Relaxed structures from a DFT study of an adatom of Fe on free-standing monolayer 2H-WS2

They can include metastable forms and reference structures, such as a clean host or a free molecule. Learned potentials proposed many of the starting structures, and made any amorphous part.

A slab (FeS72W36, charge +2, net moment 4 μB), relaxed in r2SCAN+rVV10:
109
Lattice="19.0199 0 0 -9.5099 16.4717 0 0 0 19" pbc="T T F"
S 0.001 1.829 7.324
S 3.175 1.833 7.294
S 6.341 1.833 7.279
S 9.511 1.832 7.27
S 12.682 1.833 7.279
S 15.848 1.833 7.294
S -1.587 4.571 7.295
S 1.587 4.571 7.295
S 4.758 4.575 7.28
S 7.927 4.576 7.27
S 11.095 4.576 7.271
S 14.263 4.576 7.281
S -3.172 7.32 7.276
S 0 7.315 7.28
S 3.172 7.319 7.275
S 6.342 7.319 7.273
S 9.51 7.32 7.273
S 12.677 7.32 7.274
S -4.758 10.066 7.277
S -1.586 10.065 7.272
S 1.587 10.065 7.272
S 4.758 10.065 7.276
S 7.928 10.064 7.284
S 11.091 10.065 7.285
S -6.348 12.81 7.296
S -3.176 12.813 7.278
S 0.001 12.812 7.27
S 3.177 12.814 7.277
S 6.349 12.81 7.296
S 9.51 12.808 7.302
S -7.924 15.552 7.322
S -4.757 15.561 7.291
S -1.584 15.558 7.272
S 1.586 15.558 7.272
S 4.76 15.562 7.292
S 7.925 15.552 7.322
W 6.35 0.003 8.843
W 9.511 0.002 8.834
W 12.672 0.003 8.843
W 7.93 2.748 8.837
W 11.093 2.748 8.837
W 3.177 5.496 8.846
W 6.346 5.491 8.839
W 9.511 5.49 8.836
W 12.675 5.492 8.839
W 15.843 5.496 8.847
W -1.586 8.236 8.839
W 1.587 8.236 8.838
W 4.757 8.234 8.838
W 7.926 8.23 8.841
W 11.093 8.23 8.841
W 14.263 8.235 8.839
W -3.17 10.98 8.838
W 0 10.981 8.834
W 3.17 10.98 8.838
W 6.339 10.971 8.849
W 12.68 10.971 8.849
W -1.584 13.727 8.836
W 1.585 13.728 8.836
W 0.001 -0.001 8.868
W 3.186 0.015 8.867
W 15.836 0.015 8.867
W 1.61 2.749 8.872
W 17.413 2.75 8.873
W 4.765 2.75 8.852
W 14.258 2.751 8.853
W 0 5.493 8.853
W 9.509 10.971 8.859
W -4.754 13.725 8.851
W 4.755 13.725 8.851
W 7.928 13.704 8.877
W 11.093 13.704 8.877
S 3.197 1.843 10.429
S 6.357 1.833 10.408
S 9.511 1.831 10.4
S 12.666 1.833 10.408
S 15.825 1.843 10.43
S 0.002 1.879 10.435
S -1.597 4.6 10.418
S 1.597 4.599 10.417
S 4.767 4.586 10.409
S 7.93 4.576 10.402
S 11.092 4.576 10.402
S 14.254 4.587 10.41
S -3.173 7.329 10.405
S 0 7.33 10.406
S 3.173 7.328 10.405
S 6.341 7.318 10.403
S 9.51 7.314 10.404
S 12.679 7.319 10.404
S 7.919 10.049 10.413
S 11.099 10.049 10.414
S -4.749 10.059 10.405
S -1.583 10.068 10.4
S 1.584 10.068 10.4
S 4.748 10.059 10.405
S -6.321 12.787 10.421
S -3.162 12.808 10.405
S 0.001 12.81 10.398
S 3.163 12.808 10.405
S 6.322 12.787 10.421
S 9.51 12.783 10.436
S -7.87 15.532 10.439
S 7.871 15.531 10.441
S -4.726 15.555 10.414
S -1.576 15.555 10.402
S 1.577 15.555 10.402
S 4.729 15.555 10.414
Fe 0.002 0.013 11.73

A slab (FeS72W36, charge +2, net moment 6 μB), relaxed in r2SCAN+rVV10:
109
Lattice="19.0199 0 0 -9.5099 16.4717 0 0 0 19" pbc="T T F"
S 3.168 1.829 7.148
S 6.339 1.834 7.137
S 9.513 1.83 7.132
S 12.681 1.83 7.137
S 15.851 1.832 7.148
S -1.588 4.565 7.147
S 1.587 4.568 7.149
S 4.758 4.572 7.137
S 7.923 4.574 7.131
S 11.096 4.578 7.131
S 14.268 4.572 7.136
S -3.17 7.32 7.136
S 0.003 7.312 7.138
S 3.169 7.316 7.135
S 6.342 7.323 7.133
S 9.513 7.32 7.132
S 12.677 7.319 7.133
S -4.756 10.066 7.136
S -1.589 10.064 7.134
S 1.588 10.068 7.134
S 4.762 10.065 7.135
S 7.926 10.067 7.139
S 11.093 10.07 7.138
S -6.351 12.813 7.149
S -3.176 12.818 7.138
S 0.003 12.812 7.134
S 3.176 12.814 7.139
S 6.351 12.817 7.148
S -4.761 15.562 7.149
S -1.589 15.557 7.134
S 1.588 15.562 7.134
S 4.765 15.562 7.146
S 0.003 1.823 7.168
S 9.512 12.812 7.153
S -7.929 15.56 7.171
S 7.929 15.558 7.172
W 0 0 8.731
W 3.18 0.014 8.72
W 6.345 0.009 8.702
W 9.505 -0.001 8.696
W 12.682 0 8.702
W 15.842 0.018 8.72
W 1.601 2.746 8.72
W 4.757 2.746 8.707
W 7.933 2.744 8.696
W 14.256 2.747 8.707
W 17.423 2.743 8.72
W 11.094 2.754 8.696
W -3.174 5.496 8.702
W -0.005 5.484 8.708
W 3.18 5.489 8.703
W 6.344 5.497 8.696
W 9.505 5.487 8.694
W 12.684 5.487 8.696
W -1.579 8.231 8.697
W 1.587 8.241 8.697
W 4.751 8.232 8.697
W 7.932 8.23 8.697
W 11.095 8.24 8.697
W 14.258 8.231 8.697
W -6.337 10.974 8.704
W -3.171 10.988 8.697
W -0.006 10.978 8.695
W 3.179 10.977 8.698
W 6.342 10.982 8.704
W 9.507 10.971 8.709
W -4.763 13.725 8.708
W -1.579 13.725 8.697
W 1.587 13.736 8.697
W 4.757 13.727 8.707
W 7.934 13.711 8.724
W 11.089 13.717 8.724
S 3.189 1.841 10.288
S 6.35 1.836 10.265
S 9.513 1.83 10.259
S 12.669 1.832 10.265
S 15.832 1.844 10.286
S 0.002 1.857 10.298
S -1.594 4.586 10.273
S 1.592 4.589 10.272
S 4.766 4.58 10.265
S 7.926 4.575 10.259
S 11.093 4.579 10.258
S 14.26 4.58 10.266
S -3.171 7.326 10.261
S 0.003 7.322 10.262
S 3.17 7.323 10.262
S 6.342 7.322 10.26
S 9.513 7.316 10.259
S 12.677 7.318 10.26
S -4.75 10.061 10.261
S -1.587 10.065 10.258
S 1.586 10.069 10.258
S 4.756 10.06 10.262
S 7.922 10.055 10.267
S 11.098 10.058 10.268
S -6.333 12.797 10.275
S -3.167 12.813 10.262
S 0.003 12.81 10.257
S 3.167 12.81 10.261
S 6.332 12.8 10.276
S 9.512 12.787 10.289
S -7.896 15.543 10.302
S 7.895 15.541 10.301
S -4.738 15.556 10.271
S -1.582 15.556 10.261
S 1.582 15.56 10.261
S 4.743 15.556 10.273
Fe 0.001 0.021 11.869

A slab (FeS72W36, net moment 2 μB), relaxed in r2SCAN+rVV10:
109
Lattice="19.0199 0 0 -9.5099 16.4717 0 0 0 19" pbc="T T F"
S 3.17 1.83 7.445
S 6.337 1.831 7.427
S 9.511 1.831 7.42
S 12.684 1.831 7.427
S 15.851 1.829 7.445
S -1.584 4.568 7.435
S 1.584 4.566 7.435
S 4.755 4.571 7.427
S 7.925 4.575 7.421
S 11.096 4.575 7.421
S 14.266 4.571 7.428
S -3.17 7.319 7.42
S 0.001 7.315 7.423
S 3.17 7.318 7.42
S 6.341 7.32 7.42
S 9.511 7.321 7.421
S 12.68 7.32 7.42
S -4.756 10.067 7.42
S -1.585 10.065 7.417
S 1.586 10.065 7.417
S 4.757 10.066 7.42
S 7.929 10.068 7.428
S 11.092 10.068 7.427
S -6.346 12.817 7.435
S -3.174 12.814 7.423
S 0.001 12.811 7.417
S 3.175 12.813 7.423
S 6.346 12.815 7.435
S 9.511 12.811 7.445
S -4.761 15.559 7.435
S -1.585 15.557 7.42
S 1.587 15.557 7.42
S 4.764 15.559 7.435
S -0.001 1.812 7.485
S -7.938 15.566 7.485
S 7.941 15.563 7.485
W 0 0 9.047
W 3.185 0.013 9.012
W 6.346 -0.001 8.989
W 9.511 -0.001 8.982
W 12.676 0 8.988
W 15.84 0.014 9.011
W 1.604 2.746 9.011
W 4.76 2.747 9
W 7.927 2.746 8.985
W 11.094 2.746 8.985
W 14.261 2.747 9
W 17.416 2.751 9.012
W -3.172 5.495 8.989
W 0 5.491 8.994
W 3.173 5.494 8.988
W 6.342 5.491 8.985
W 9.511 5.49 8.983
W 12.679 5.491 8.985
W -4.754 8.236 8.982
W -1.585 8.237 8.982
W 1.586 8.236 8.982
W 4.755 8.235 8.982
W 7.926 8.234 8.985
W 11.095 8.234 8.985
W -6.337 10.977 8.988
W -3.169 10.98 8.982
W 0.001 10.981 8.979
W 3.17 10.98 8.982
W 6.338 10.976 8.989
W 9.511 10.976 9
W -4.754 13.726 8.994
W -1.583 13.725 8.982
W 1.585 13.725 8.982
W 4.755 13.725 8.994
W 7.93 13.707 9.012
W 11.088 13.71 9.011
S 9.511 1.829 10.546
S 7.927 4.576 10.547
S 11.094 4.576 10.547
S -3.17 7.327 10.547
S 0.001 7.327 10.548
S 3.171 7.326 10.547
S 6.34 7.321 10.546
S 9.511 7.318 10.547
S 12.681 7.321 10.546
S -4.75 10.062 10.547
S -1.583 10.067 10.544
S 1.584 10.066 10.544
S 4.75 10.061 10.547
S -3.164 12.808 10.548
S 0.001 12.809 10.544
S 3.165 12.808 10.548
S -1.578 15.553 10.547
S 1.58 15.553 10.547
S 3.185 1.837 10.578
S 6.35 1.83 10.553
S 12.671 1.83 10.553
S 15.837 1.838 10.578
S -1.594 4.594 10.56
S 1.595 4.592 10.558
S 4.76 4.583 10.553
S 14.26 4.583 10.553
S 7.921 10.057 10.553
S 11.1 10.057 10.553
S -6.329 12.794 10.558
S 6.328 12.793 10.56
S 9.51 12.795 10.578
S -4.733 15.555 10.56
S 4.736 15.556 10.558
S -0.001 1.941 10.671
S -7.827 15.502 10.671
S 7.83 15.499 10.671
Fe 0 -0.001 11.583

A slab (FeS72W36, net moment 4 μB), relaxed in r2SCAN+rVV10:
109
Lattice="19.0199 0 0 -9.5099 16.4717 0 0 0 19" pbc="T T F"
S 0.001 1.832 7.23
S 3.171 1.829 7.232
S 6.34 1.83 7.23
S 9.511 1.829 7.228
S 12.681 1.831 7.228
S 15.85 1.831 7.23
S -1.586 4.574 7.232
S 1.587 4.573 7.233
S 4.756 4.573 7.23
S 7.925 4.574 7.227
S 11.095 4.575 7.227
S 14.264 4.575 7.228
S -3.17 7.321 7.229
S 0 7.318 7.231
S 3.17 7.319 7.229
S 6.34 7.319 7.228
S 9.51 7.32 7.227
S 12.68 7.321 7.227
S -4.756 10.067 7.23
S -1.585 10.066 7.23
S 1.585 10.066 7.229
S 4.755 10.065 7.23
S 7.926 10.065 7.23
S 11.093 10.065 7.23
S -6.343 12.811 7.234
S -3.172 12.813 7.232
S 0.001 12.811 7.23
S 3.173 12.812 7.231
S 6.343 12.81 7.233
S 9.51 12.81 7.232
S -7.923 15.554 7.231
S -4.756 15.558 7.234
S -1.585 15.556 7.23
S 1.587 15.556 7.229
S 4.758 15.558 7.233
S 7.924 15.555 7.23
W 0 0 8.778
W 3.171 0.004 8.799
W 6.343 0.001 8.794
W 9.511 0 8.792
W 12.679 0.002 8.793
W 15.851 0.005 8.797
W 1.59 2.743 8.798
W 4.759 2.746 8.794
W 7.927 2.745 8.791
W 11.095 2.745 8.79
W 14.263 2.747 8.792
W 17.431 2.744 8.797
W 0 5.488 8.795
W 3.173 5.49 8.793
W 6.341 5.49 8.791
W 9.51 5.489 8.79
W 12.679 5.491 8.79
W 15.847 5.492 8.792
W -4.756 8.236 8.791
W -1.585 8.236 8.792
W 1.585 8.235 8.792
W 4.755 8.235 8.792
W 7.925 8.233 8.791
W 11.094 8.234 8.791
W -3.17 10.981 8.793
W 0 10.981 8.792
W 3.17 10.981 8.792
W 6.341 10.977 8.793
W 9.51 10.976 8.794
W 12.679 10.978 8.794
W -4.757 13.727 8.797
W -1.584 13.726 8.793
W 1.586 13.727 8.792
W 4.758 13.727 8.795
W 7.929 13.723 8.798
W 11.09 13.723 8.799
S 0 1.839 10.379
S 3.177 1.833 10.366
S 6.344 1.832 10.356
S 9.511 1.83 10.354
S 12.678 1.833 10.355
S 15.845 1.834 10.364
S -1.588 4.58 10.358
S 1.588 4.58 10.359
S 4.759 4.576 10.356
S 7.927 4.575 10.353
S 11.094 4.575 10.353
S 14.262 4.577 10.355
S -3.171 7.322 10.355
S 0 7.321 10.355
S 3.171 7.321 10.355
S 6.341 7.319 10.354
S 9.51 7.318 10.353
S 12.679 7.32 10.354
S -4.755 10.064 10.356
S -1.584 10.066 10.355
S 1.585 10.066 10.355
S 4.754 10.064 10.355
S 7.925 10.061 10.356
S 11.094 10.061 10.357
S -6.338 12.806 10.36
S -3.169 12.811 10.356
S 0.001 12.811 10.355
S 3.171 12.811 10.355
S 6.338 12.805 10.359
S 9.509 12.804 10.366
S -7.919 15.552 10.38
S -4.749 15.556 10.36
S -1.582 15.556 10.356
S 1.586 15.557 10.355
S 4.751 15.557 10.358
S 7.918 15.553 10.379
Fe 19.015 0.003 11.773

A slab (FeS72W36, net moment 2 μB), relaxed in r2SCAN+rVV10:
109
Lattice="19.0199 0 0 -9.5099 16.4717 0 0 0 19" pbc="T T F"
S 3.167 1.823 7.526
S 6.339 1.824 7.502
S 9.512 1.824 7.502
S 12.684 1.823 7.526
S 1.578 4.575 7.526
S 4.751 4.573 7.499
S 7.925 4.572 7.491
S 11.099 4.573 7.499
S 14.273 4.575 7.526
S -3.166 7.309 7.521
S -0.005 7.309 7.521
S 3.165 7.321 7.502
S 6.338 7.321 7.491
S 9.511 7.321 7.491
S 12.685 7.321 7.502
S -4.753 10.066 7.508
S -1.585 10.062 7.512
S 1.583 10.067 7.508
S 4.751 10.07 7.502
S 7.925 10.07 7.499
S 11.098 10.069 7.502
S -6.347 12.82 7.521
S -3.172 12.812 7.512
S 0.004 12.813 7.512
S 3.178 12.821 7.522
S 6.336 12.818 7.526
S 9.515 12.817 7.527
S -4.766 15.558 7.521
S -1.584 15.554 7.508
S 1.598 15.558 7.522
S -0.015 1.821 7.613
S 15.866 1.821 7.614
S -1.585 4.542 7.571
S -7.952 15.572 7.57
S 4.785 15.573 7.572
S 7.926 15.574 7.613
W 3.176 0.003 9.101
W 6.342 -0.001 9.072
W 9.509 -0.001 9.072
W 12.675 0.003 9.102
W 4.764 2.747 9.07
W 7.925 2.745 9.059
W 11.087 2.747 9.07
W 1.615 2.761 9.1
W 14.236 2.761 9.1
W 0.005 5.494 9.101
W 3.176 5.496 9.07
W 6.342 5.491 9.054
W 9.508 5.491 9.054
W 12.673 5.497 9.07
W 15.845 5.494 9.101
W -4.756 8.237 9.072
W -1.585 8.236 9.081
W 1.585 8.237 9.072
W 4.755 8.235 9.059
W 7.924 8.233 9.054
W 11.094 8.235 9.059
W -6.339 10.979 9.072
W -3.17 10.981 9.073
W 0 10.981 9.073
W 3.169 10.98 9.072
W 6.338 10.972 9.07
W 9.512 10.971 9.07
W -4.753 13.725 9.081
W -1.585 13.726 9.073
W 1.585 13.726 9.081
W 4.755 13.72 9.102
W 7.925 13.693 9.101
W 11.097 13.72 9.101
W -0.001 0.001 9.175
W 15.855 0.002 9.177
W -1.584 2.742 9.176
S 6.351 1.833 10.629
S 9.501 1.833 10.629
S 4.768 4.582 10.626
S 7.925 4.578 10.618
S 11.082 4.582 10.626
S -3.175 7.334 10.647
S 0.004 7.334 10.647
S 3.178 7.327 10.629
S 6.343 7.318 10.618
S 9.507 7.318 10.618
S 12.671 7.327 10.629
S -4.755 10.065 10.635
S -1.585 10.07 10.638
S 1.585 10.066 10.635
S 4.753 10.055 10.629
S 7.925 10.05 10.627
S 11.096 10.055 10.629
S -6.33 12.799 10.647
S -3.166 12.809 10.638
S -0.003 12.809 10.638
S 3.161 12.8 10.648
S -4.74 15.553 10.647
S -1.584 15.556 10.635
S 1.571 15.554 10.647
S 3.208 1.84 10.655
S 12.644 1.84 10.655
S -1.585 4.606 10.684
S 1.612 4.602 10.655
S 14.237 4.602 10.654
S 6.331 12.773 10.655
S 9.521 12.773 10.654
S -7.897 15.541 10.684
S 4.73 15.541 10.685
S 0.126 1.901 10.793
S 15.727 1.903 10.794
S 7.927 15.412 10.795
Fe 17.437 0.914 11.509

A slab (FeS72W36, net moment 4 μB), relaxed in r2SCAN+rVV10:
109
Lattice="19.0199 0 0 -9.5099 16.4717 0 0 0 19" pbc="T T F"
S 3.169 1.825 7.303
S 6.34 1.825 7.286
S 9.511 1.825 7.287
S 12.681 1.825 7.303
S 1.58 4.577 7.304
S 4.753 4.574 7.284
S 7.925 4.573 7.277
S 11.097 4.574 7.284
S 14.27 4.577 7.303
S -3.165 7.309 7.307
S -0.004 7.309 7.307
S 3.166 7.322 7.287
S 6.339 7.321 7.277
S 9.512 7.321 7.277
S 12.684 7.322 7.287
S -4.753 10.067 7.294
S -1.585 10.063 7.299
S 1.583 10.067 7.294
S 4.751 10.068 7.287
S 7.925 10.068 7.284
S 11.099 10.068 7.286
S -6.347 12.821 7.307
S -3.172 12.812 7.299
S 0.003 12.813 7.299
S 3.178 12.821 7.307
S 6.337 12.814 7.303
S 9.514 12.814 7.304
S -4.767 15.558 7.307
S -1.585 15.554 7.294
S 1.598 15.558 7.307
S -0.018 1.819 7.379
S 15.869 1.819 7.379
S -1.585 4.541 7.351
S -7.954 15.573 7.351
S 4.785 15.573 7.351
S 7.925 15.577 7.378
W 7.925 2.745 8.845
W 6.342 5.491 8.84
W 9.508 5.491 8.84
W 4.756 8.235 8.845
W 7.925 8.233 8.84
W 11.094 8.235 8.845
W 3.172 0.006 8.883
W 6.341 0 8.857
W 9.509 0 8.857
W 12.679 0.006 8.883
W 4.764 2.747 8.853
W 11.087 2.747 8.853
W 1.611 2.759 8.868
W 14.24 2.759 8.867
W 0.006 5.488 8.883
W 3.176 5.496 8.853
W 12.674 5.497 8.853
W 15.844 5.488 8.883
W -4.756 8.236 8.857
W -1.585 8.236 8.867
W 1.586 8.236 8.857
W -6.34 10.979 8.857
W -3.17 10.981 8.86
W 0 10.981 8.86
W 3.17 10.98 8.857
W 6.338 10.972 8.853
W 9.513 10.972 8.853
W -4.754 13.726 8.866
W -1.585 13.726 8.86
W 1.585 13.726 8.866
W 4.76 13.721 8.883
W 7.925 13.697 8.868
W 11.091 13.722 8.883
W 15.855 0.002 8.957
W 19.016 0.002 8.956
W 17.435 2.74 8.957
S 3.198 1.843 10.435
S 6.348 1.834 10.415
S 9.503 1.834 10.415
S 12.653 1.843 10.435
S 1.61 4.593 10.436
S 4.767 4.581 10.41
S 7.925 4.578 10.404
S 11.084 4.581 10.41
S 14.24 4.593 10.435
S -3.175 7.33 10.43
S 0.006 7.33 10.43
S 3.178 7.325 10.415
S 6.343 7.318 10.404
S 9.507 7.318 10.404
S 12.673 7.325 10.415
S -4.756 10.065 10.42
S -1.585 10.069 10.425
S 1.586 10.065 10.42
S 4.755 10.057 10.415
S 7.925 10.052 10.41
S 11.096 10.057 10.415
S -6.334 12.801 10.43
S -3.167 12.809 10.425
S -0.002 12.81 10.425
S 3.165 12.801 10.43
S 6.337 12.78 10.435
S 9.514 12.78 10.435
S -4.744 15.556 10.43
S -1.585 15.557 10.42
S 1.575 15.556 10.43
S 0.079 1.875 10.537
S 15.773 1.875 10.539
S -1.585 4.607 10.47
S -7.897 15.54 10.47
S 4.728 15.54 10.47
S 7.926 15.467 10.536
Fe 17.439 0.912 11.723

A slab (FeS72W36, charge +1, net moment 3 μB), relaxed in r2SCAN+rVV10:
109
Lattice="19.0199 0 0 -9.5099 16.4717 0 0 0 19" pbc="T T F"
S 0.001 1.842 7.298
S 3.176 1.832 7.294
S 6.342 1.831 7.293
S 9.511 1.831 7.29
S 12.68 1.832 7.293
S 15.846 1.833 7.294
S -1.588 4.579 7.295
S 1.587 4.578 7.295
S 4.757 4.574 7.292
S 7.926 4.575 7.289
S 11.095 4.575 7.289
S 14.263 4.575 7.293
S -3.171 7.322 7.291
S 0 7.32 7.292
S 3.17 7.321 7.29
S 6.34 7.319 7.289
S 9.51 7.319 7.289
S 12.679 7.32 7.29
S -4.755 10.065 7.291
S -1.585 10.067 7.291
S 1.585 10.066 7.29
S 4.754 10.065 7.29
S 7.925 10.063 7.292
S 11.094 10.064 7.292
S -6.338 12.807 7.295
S -3.17 12.812 7.293
S 0.001 12.812 7.291
S 3.172 12.813 7.293
S 6.339 12.807 7.295
S 9.51 12.805 7.293
S -7.913 15.55 7.298
S -4.75 15.557 7.296
S -1.583 15.557 7.292
S 1.586 15.557 7.291
S 4.753 15.558 7.296
S 7.916 15.551 7.298
W 0.002 0 8.827
W 3.183 0.008 8.864
W 6.346 0.001 8.857
W 9.511 0.001 8.855
W 12.677 0.001 8.857
W 15.84 0.009 8.863
W 4.76 2.747 8.86
W 7.927 2.746 8.854
W 11.094 2.747 8.855
W 14.262 2.748 8.86
W 1.6 2.751 8.863
W 17.422 2.752 8.863
W -3.174 5.494 8.856
W 0 5.492 8.858
W 3.173 5.493 8.855
W 6.342 5.49 8.853
W 9.51 5.49 8.853
W 12.677 5.491 8.854
W -1.586 8.237 8.854
W 1.586 8.236 8.854
W 4.756 8.234 8.853
W 7.925 8.232 8.853
W 11.094 8.233 8.854
W 14.263 8.235 8.854
W -3.17 10.98 8.855
W 0 10.981 8.854
W 3.17 10.98 8.854
W 6.339 10.976 8.855
W 9.509 10.975 8.859
W 12.68 10.975 8.856
W -4.754 13.725 8.859
W -1.583 13.726 8.855
W 1.585 13.727 8.855
W 4.755 13.726 8.858
W 7.927 13.711 8.862
W 11.094 13.71 8.863
S 3.181 1.835 10.427
S 6.347 1.831 10.42
S 9.511 1.831 10.418
S 12.674 1.832 10.42
S 15.842 1.836 10.426
S 0.001 1.854 10.419
S -1.591 4.588 10.422
S 1.591 4.587 10.421
S 4.76 4.58 10.419
S 7.927 4.576 10.417
S 11.093 4.576 10.418
S 14.26 4.581 10.42
S -3.172 7.325 10.418
S 0 7.324 10.418
S 3.171 7.324 10.417
S 6.34 7.319 10.416
S 9.509 7.318 10.417
S 12.678 7.32 10.417
S -4.753 10.063 10.418
S -1.584 10.066 10.418
S 1.585 10.066 10.417
S 4.753 10.062 10.417
S 7.922 10.058 10.419
S 11.096 10.059 10.419
S -6.333 12.799 10.422
S -3.167 12.809 10.419
S 0.001 12.811 10.418
S 3.169 12.81 10.418
S 6.334 12.799 10.421
S 9.51 12.799 10.425
S -7.904 15.543 10.419
S 7.906 15.544 10.419
S -4.741 15.555 10.423
S -1.58 15.556 10.419
S 1.583 15.556 10.419
S 4.744 15.556 10.422
Fe 0 0 11.711

A slab (FeS72W36, charge +1, net moment 3 μB), relaxed in r2SCAN+rVV10:
109
Lattice="19.0199 0 0 -9.5099 16.4717 0 0 0 19" pbc="T T F"
S 3.17 1.827 7.417
S 6.34 1.827 7.393
S 9.511 1.827 7.393
S 12.681 1.827 7.416
S 1.582 4.576 7.417
S 4.753 4.574 7.392
S 7.925 4.574 7.384
S 11.097 4.574 7.392
S 14.268 4.576 7.417
S -3.167 7.31 7.41
S -0.002 7.31 7.41
S 3.168 7.321 7.393
S 6.339 7.321 7.384
S 9.511 7.321 7.384
S 12.682 7.321 7.393
S -4.754 10.066 7.396
S -1.584 10.062 7.399
S 1.585 10.066 7.397
S 4.754 10.068 7.393
S 7.925 10.068 7.392
S 11.097 10.067 7.393
S -6.346 12.818 7.409
S -3.172 12.813 7.399
S 0.004 12.813 7.399
S 3.178 12.819 7.41
S 6.338 12.813 7.417
S 9.513 12.813 7.417
S -4.764 15.559 7.41
S -1.584 15.556 7.396
S 1.596 15.559 7.41
S -0.007 1.826 7.494
S 15.858 1.826 7.494
S -1.585 4.548 7.454
S -7.948 15.57 7.454
S 4.78 15.57 7.454
S 7.926 15.564 7.494
W 6.343 5.492 8.949
W 9.507 5.492 8.949
W 7.925 8.232 8.949
W 3.176 0.001 8.99
W 6.343 0.001 8.962
W 9.508 0 8.962
W 12.675 0.002 8.99
W 4.767 2.748 8.963
W 7.925 2.747 8.952
W 11.085 2.748 8.963
W 1.623 2.766 8.996
W 14.228 2.766 8.995
W -3.174 5.494 8.99
W 0.005 5.494 8.99
W 3.178 5.498 8.964
W 12.672 5.498 8.963
W -4.757 8.237 8.962
W -1.585 8.237 8.969
W 1.587 8.237 8.962
W 4.757 8.234 8.952
W 11.093 8.234 8.952
W -6.339 10.978 8.962
W -3.17 10.981 8.96
W 0.001 10.981 8.96
W 3.17 10.979 8.962
W 6.338 10.97 8.964
W 9.513 10.969 8.964
W -7.922 13.72 8.99
W -4.753 13.725 8.968
W -1.584 13.726 8.96
W 1.585 13.726 8.969
W 4.755 13.72 8.99
W 7.926 13.683 8.996
W -1.584 2.753 9.054
W -9.503 16.467 9.054
W 6.335 16.468 9.054
S 3.212 1.837 10.548
S 6.352 1.832 10.522
S 9.499 1.833 10.522
S 12.64 1.837 10.548
S 1.612 4.607 10.548
S 4.769 4.583 10.521
S 7.925 4.578 10.513
S 11.081 4.583 10.521
S 14.239 4.607 10.547
S -3.175 7.336 10.536
S 0.005 7.336 10.536
S 3.178 7.329 10.522
S 6.343 7.319 10.513
S 9.507 7.318 10.513
S 12.672 7.329 10.522
S 7.925 10.049 10.522
S -4.754 10.066 10.524
S -1.584 10.07 10.526
S 1.585 10.066 10.524
S 4.752 10.055 10.522
S 11.098 10.054 10.522
S -6.328 12.798 10.536
S -3.165 12.809 10.526
S -0.003 12.809 10.526
S 3.16 12.799 10.536
S 6.326 12.772 10.548
S 9.525 12.772 10.547
S -4.738 15.552 10.536
S -1.584 15.556 10.524
S 1.57 15.553 10.536
S 0.102 1.888 10.623
S 15.749 1.889 10.624
S -1.585 4.612 10.573
S 7.925 15.44 10.623
S -7.893 15.538 10.573
S 4.725 15.538 10.573
Fe 17.437 0.915 11.616

A slab (FeS72W36, charge +1, net moment 5 μB), relaxed in r2SCAN+rVV10:
109
Lattice="19.0199 0 0 -9.5099 16.4717 0 0 0 19" pbc="T T F"
S 0.001 1.824 7.188
S 3.172 1.83 7.168
S 6.341 1.831 7.157
S 9.511 1.831 7.152
S 12.681 1.832 7.156
S 15.85 1.832 7.165
S -1.586 4.57 7.166
S 1.587 4.568 7.167
S 4.757 4.574 7.158
S 7.926 4.575 7.151
S 11.095 4.576 7.151
S 14.264 4.575 7.156
S -3.171 7.32 7.155
S 0 7.315 7.158
S 3.171 7.318 7.155
S 6.341 7.319 7.153
S 9.51 7.32 7.152
S 12.679 7.321 7.153
S -4.757 10.067 7.156
S -1.586 10.066 7.154
S 1.587 10.066 7.154
S 4.758 10.066 7.156
S 7.927 10.064 7.159
S 11.093 10.065 7.16
S -6.348 12.812 7.17
S -3.175 12.814 7.159
S 0.001 12.812 7.153
S 3.177 12.814 7.158
S 6.349 12.812 7.168
S 9.511 12.81 7.172
S -7.928 15.557 7.191
S -4.76 15.562 7.168
S -1.585 15.558 7.155
S 1.587 15.558 7.153
S 4.762 15.562 7.166
S 7.931 15.557 7.189
W 3.179 0.014 8.739
W 6.346 0.003 8.723
W 9.511 0.001 8.716
W 12.677 0.003 8.721
W 15.843 0.015 8.736
W 1.602 2.745 8.739
W 4.763 2.748 8.727
W 7.928 2.746 8.717
W 11.094 2.747 8.716
W 14.259 2.75 8.725
W 17.419 2.746 8.737
W 0.001 5.489 8.727
W 3.175 5.492 8.723
W 6.343 5.49 8.717
W 9.511 5.489 8.715
W 12.678 5.491 8.716
W 15.846 5.493 8.722
W -4.756 8.235 8.717
W -1.586 8.236 8.718
W 1.586 8.235 8.718
W 4.756 8.234 8.718
W 7.926 8.231 8.718
W 11.094 8.232 8.718
W -3.171 10.981 8.719
W 0.001 10.981 8.716
W 3.171 10.981 8.718
W 6.341 10.975 8.724
W 9.51 10.972 8.73
W 12.679 10.975 8.725
W -4.757 13.727 8.728
W -1.584 13.727 8.718
W 1.586 13.728 8.717
W 4.759 13.727 8.727
W 7.931 13.712 8.742
W 11.089 13.711 8.743
W 0 0 8.75
S 3.191 1.842 10.306
S 6.351 1.833 10.286
S 9.512 1.831 10.28
S 12.672 1.834 10.284
S 15.831 1.842 10.303
S 0 1.863 10.312
S -1.593 4.589 10.291
S 1.593 4.588 10.292
S 4.763 4.581 10.286
S 7.929 4.576 10.28
S 11.093 4.576 10.279
S 14.258 4.582 10.285
S -3.172 7.325 10.282
S 0 7.324 10.283
S 3.172 7.324 10.283
S 6.341 7.318 10.281
S 9.51 7.316 10.281
S 12.679 7.319 10.281
S -4.752 10.062 10.283
S -1.584 10.067 10.28
S 1.585 10.067 10.28
S 4.752 10.061 10.283
S 7.923 10.054 10.288
S 11.097 10.054 10.288
S -6.33 12.796 10.295
S -3.166 12.81 10.283
S 0.001 12.811 10.279
S 3.168 12.81 10.282
S 6.331 12.797 10.294
S 9.51 12.787 10.308
S -7.892 15.539 10.317
S 7.891 15.54 10.315
S -4.738 15.557 10.292
S -1.579 15.556 10.282
S 1.582 15.557 10.281
S 4.741 15.557 10.289
Fe -0.007 0.024 11.849
